Relaxed structures: I4/mmm MoSi2(101) on R-3c Al2O3(0001)

6 cells of MoSi2(101) on 4 of Al2O3(0001), with [10-1] along [10-10]; the film is strained by −1.0% and −2.6% in the plane and +0.8% along its normal. The learned potential PET-MAD placed the film on the substrate, for up to three pairs of terminations. DFT then relaxed up to 6 Å on each side of the interface, with the rest of the substrate held and the rest of the film rigid, and the same atoms of each slab alone.

The interface (64 Al, 24 Mo, 96 O and 48 Si atoms), relaxed in r2SCAN+rVV10:
232
Lattice="0 8.2256 0 -9.4981 0 0 0 0 43.2" pbc="T T F"
Al -4.748 2.742 7.475
Al 0.001 2.742 7.475
Al -7.123 6.855 7.475
Al -2.374 6.855 7.475
O -6.249 0.062 7.668
O -1.5 0.062 7.668
O -8.694 1.268 7.668
O -3.945 1.268 7.668
O -6.427 2.781 7.667
O -1.678 2.781 7.667
O -8.623 4.175 7.668
O -3.874 4.175 7.668
O -6.32 5.381 7.668
O -1.571 5.381 7.668
O -8.802 6.894 7.667
O -4.053 6.894 7.667
Al -7.123 1.37 8.55
Al -2.374 1.37 8.55
Al -4.749 5.483 8.55
Al 0 5.483 8.55
Al -4.749 0 8.813
Al 0 0 8.813
Al -7.123 4.112 8.813
Al -2.374 4.112 8.813
O -7.861 0.089 9.814
O -3.112 0.089 9.814
O -5.646 1.371 9.815
O -0.896 1.371 9.815
O -7.864 2.649 9.814
O -3.115 2.649 9.814
O -5.486 4.202 9.814
O -0.737 4.202 9.814
O -8.02 5.484 9.815
O -3.271 5.484 9.815
O -5.489 6.762 9.814
O -0.74 6.762 9.814
Al -4.749 2.741 10.689
Al 0 2.741 10.689
Al -7.123 6.854 10.689
Al -2.375 6.854 10.689
Al -7.124 1.371 11.146
Al -2.375 1.371 11.146
Al -4.749 5.484 11.146
Al 0 5.484 11.146
O -8.771 1.482 11.991
O -4.022 1.482 11.991
O -6.203 2.742 11.991
O -1.454 2.742 11.991
O -8.771 4.001 11.991
O -4.022 4.001 11.991
O -6.396 5.595 11.991
O -1.647 5.595 11.991
O -8.578 6.855 11.991
O -3.829 6.855 11.991
O -6.396 8.114 11.991
O -1.647 8.114 11.991
Al -4.749 0 12.829
Al 0 0 12.829
Al -7.124 4.113 12.829
Al -2.375 4.113 12.829
Al -4.749 2.742 13.312
Al 0 2.742 13.312
Al -7.124 6.855 13.312
Al -2.375 6.855 13.312
O -8.044 0 14.15
O -3.295 0 14.15
O -5.476 1.26 14.15
O -0.727 1.26 14.15
O -7.851 2.853 14.15
O -3.102 2.853 14.15
O -5.669 4.113 14.15
O -0.92 4.113 14.15
O -7.851 5.372 14.15
O -3.102 5.372 14.15
O -5.476 6.966 14.15
O -0.727 6.966 14.15
Al -7.124 1.371 14.988
Al -2.375 1.371 14.988
Al -4.749 5.484 14.988
Al 0 5.484 14.988
Al -4.749 0 15.471
Al 0 0 15.471
Al -7.124 4.113 15.471
Al -2.375 4.113 15.471
O -6.396 0.111 16.309
O -1.647 0.111 16.309
O -8.578 1.371 16.309
O -3.829 1.371 16.309
O -6.396 2.631 16.309
O -1.647 2.631 16.309
O -8.771 4.224 16.309
O -4.022 4.224 16.309
O -6.203 5.484 16.309
O -1.454 5.484 16.309
O -8.771 6.743 16.309
O -4.022 6.743 16.309
Al -4.749 2.742 17.147
Al 0 2.742 17.147
Al -7.124 6.855 17.147
Al -2.375 6.855 17.147
Al -7.124 1.371 17.63
Al -2.375 1.371 17.63
Al -4.749 5.484 17.63
Al 0 5.484 17.63
O -5.476 1.482 18.468
O -0.727 1.482 18.468
O -8.044 2.742 18.468
O -3.295 2.742 18.468
O -5.476 4.001 18.468
O -0.727 4.001 18.468
O -7.851 5.595 18.468
O -3.102 5.595 18.468
O -5.669 6.855 18.468
O -0.92 6.855 18.468
O -7.851 8.114 18.468
O -3.102 8.114 18.468
Al -7.136 4.116 19.304
Al -2.366 4.114 19.286
Al -4.752 8.224 19.27
Al -0.001 8.224 19.32
Al -9.49 2.737 19.811
Al -4.765 2.742 19.786
Al -7.131 6.859 19.794
Al -2.361 6.851 19.791
O -4.036 1.24 20.547
O -6.248 0.014 20.629
O -1.433 0.032 20.64
O -1.657 2.791 20.592
O -8.579 4.121 20.62
O -6.401 5.348 20.607
O -4.017 6.912 20.574
O -6.391 2.852 20.677
O -3.867 4.138 20.679
O -1.663 5.37 20.651
O -8.749 6.967 20.673
O -8.76 1.276 20.766
Al -2.466 1.336 21.492
Al -4.812 5.499 21.474
Al -9.494 5.473 21.642
Al -7.08 1.392 21.657
Al -4.755 8.202 21.837
Al -2.331 4.047 21.878
Al -7.166 4.093 21.916
Al -9.467 8.175 21.962
O -3.142 0.028 22.611
O -3.071 2.623 22.649
O -0.719 4.095 22.64
O -5.408 6.747 22.62
O -5.567 1.333 22.714
O -7.954 5.46 22.777
O -0.73 6.773 22.756
O -7.845 2.693 22.87
O -7.83 0.079 23.023
O -5.575 4.208 22.951
O -3.054 5.256 23.127
O -0.774 1.161 23.16
Al -4.647 2.657 23.398
Al -2.349 6.929 23.43
Al -0.002 2.777 23.48
Al -6.939 6.726 23.451
Si -5.819 4.666 24.825
Si -7.578 0.511 24.867
Si -1.209 0.744 24.916
Si -2.896 4.793 24.877
Si -4.374 0.609 25.153
Si -9.169 4.807 25.224
Mo -7.562 3.02 25.877
Mo -4.372 3.019 26.011
Mo -1.192 3.066 26.015
Mo -5.99 7.121 25.965
Mo -9.182 7.156 26.016
Mo -2.752 7.182 26.019
Si -9.145 1.304 26.868
Si -5.994 1.301 26.887
Si -2.761 1.329 26.91
Si -7.517 5.41 26.904
Si -4.361 5.432 26.871
Si -1.276 5.423 26.93
Si -9.12 3.661 27.866
Si -5.963 3.661 27.858
Si -2.807 3.671 27.913
Si -7.546 7.778 27.861
Si -4.391 7.78 27.907
Si -1.207 7.792 27.917
Mo -7.548 1.917 28.894
Mo -4.389 1.911 28.925
Mo -1.209 1.913 28.932
Mo -9.121 6.023 28.917
Mo -5.972 6.018 28.914
Mo -2.804 6.028 28.935
Si -9.125 0.155 29.9
Si -5.972 0.153 29.892
Si -2.799 0.161 29.893
Si -7.547 4.263 29.899
Si -4.389 4.267 29.89
Si -1.212 4.268 29.895
Si -9.132 2.502 30.894
Si -5.965 2.502 30.894
Si -2.799 2.502 30.894
Si -7.548 6.615 30.894
Si -4.382 6.615 30.894
Si -1.216 6.615 30.894
Mo -7.548 0.738 31.87
Mo -4.382 0.738 31.87
Mo -1.216 0.738 31.87
Mo -9.131 4.851 31.87
Mo -5.965 4.851 31.87
Mo -2.799 4.851 31.87
Si -7.547 3.1 32.897
Si -4.381 3.1 32.897
Si -1.215 3.1 32.897
Si -9.13 7.213 32.897
Si -5.964 7.213 32.897
Si -2.798 7.213 32.897
Si -9.13 1.344 33.883
Si -5.964 1.344 33.883
Si -2.798 1.344 33.883
Si -7.547 5.457 33.883
Si -4.381 5.457 33.883
Si -1.215 5.457 33.883
Mo -9.129 3.722 34.794
Mo -5.963 3.722 34.794
Mo -2.797 3.722 34.794
Mo -7.546 7.835 34.794
Mo -4.38 7.835 34.794
Mo -1.214 7.835 34.794
Si -7.549 1.972 35.741
Si -4.383 1.972 35.741
Si -1.217 1.972 35.741
Si -9.132 6.085 35.741
Si -5.966 6.085 35.741
Si -2.8 6.085 35.741

The strained slab of I4/mmm MoSi2(101) alone (24 Mo and 48 Si atoms), relaxed in r2SCAN+rVV10:
72
Lattice="0 8.2256 0 -9.4981 0 0 0 0 24" pbc="T T F"
Si -7.568 0.633 6.652
Si -4.402 0.633 6.652
Si -1.236 0.633 6.652
Si -9.151 4.746 6.652
Si -5.985 4.746 6.652
Si -2.819 4.746 6.652
Mo -7.568 3.021 7.581
Mo -4.402 3.021 7.581
Mo -1.236 3.021 7.581
Mo -9.151 7.134 7.581
Mo -5.985 7.134 7.581
Mo -2.819 7.134 7.581
Si -9.151 1.295 8.486
Si -5.985 1.295 8.486
Si -2.819 1.294 8.486
Si -7.568 5.407 8.486
Si -4.402 5.407 8.486
Si -1.236 5.407 8.486
Si -9.151 3.643 9.479
Si -5.985 3.643 9.479
Si -2.819 3.643 9.479
Si -7.568 7.755 9.479
Si -4.402 7.755 9.479
Si -1.236 7.755 9.479
Mo -7.568 1.881 10.516
Mo -4.402 1.881 10.516
Mo -1.236 1.881 10.516
Mo -9.151 5.994 10.516
Mo -5.985 5.994 10.516
Mo -2.819 5.994 10.516
Si -9.151 0.122 11.492
Si -5.985 0.122 11.492
Si -2.819 0.122 11.492
Si -7.568 4.234 11.492
Si -4.402 4.234 11.492
Si -1.236 4.234 11.492
Si -9.151 2.467 12.491
Si -5.985 2.467 12.491
Si -2.819 2.467 12.491
Si -7.568 6.58 12.491
Si -4.402 6.58 12.491
Si -1.236 6.58 12.491
Mo -7.568 0.704 13.467
Mo -4.402 0.704 13.467
Mo -1.236 0.704 13.467
Mo -9.151 4.816 13.467
Mo -5.985 4.816 13.467
Mo -2.819 4.816 13.467
Si -7.567 3.065 14.494
Si -4.401 3.065 14.494
Si -1.235 3.065 14.494
Si -9.15 7.178 14.494
Si -5.984 7.178 14.494
Si -2.818 7.178 14.494
Si -9.15 1.309 15.48
Si -5.984 1.309 15.48
Si -2.818 1.309 15.48
Si -7.567 5.422 15.48
Si -4.401 5.422 15.48
Si -1.235 5.422 15.48
Mo -9.149 3.687 16.391
Mo -5.982 3.687 16.391
Mo -2.817 3.687 16.391
Mo -7.566 7.8 16.391
Mo -4.399 7.8 16.391
Mo -1.234 7.8 16.391
Si -7.568 1.937 17.337
Si -4.402 1.937 17.337
Si -1.236 1.937 17.337
Si -9.151 6.05 17.337
Si -5.985 6.05 17.337
Si -2.819 6.05 17.337
